Relaxed structures: CuSn with Ag on 5 of 10 Cu sites and Pb on 4 of 10 Sn sites

The cell and atoms relaxed within their starting symmetry. The learned potential PET-MAD chose the sites of any additives.

The crystal (Ag5Cu5Pb4Sn6), relaxed in r2SCAN:
{"group": "P-1", "cell": {"a": 6.917, "b": 7.47, "c": 9.2, "alpha": 66.15, "beta": 88.26, "gamma": 89.87}, "sites": [["Ag", "1d", 0.5, 0, 0], ["Ag", "2i", 0.1022, 0.8349, 0.3935], ["Ag", "2i", 0.3061, 0.3832, 0.1938], ["Cu", "1c", 0, 0.5, 0], ["Cu", "2i", 0.1981, 0.0923, 0.8027], ["Cu", "2i", 0.3965, 0.7108, 0.6039], ["Pb", "2i", 0.0617, 0.4797, 0.7026], ["Pb", "2i", 0.4633, 0.6704, 0.3134], ["Sn", "2i", 0.124, 0.13, 0.0747], ["Sn", "2i", 0.2804, 0.0811, 0.5195], ["Sn", "2i", 0.3199, 0.7226, 0.8892]]}
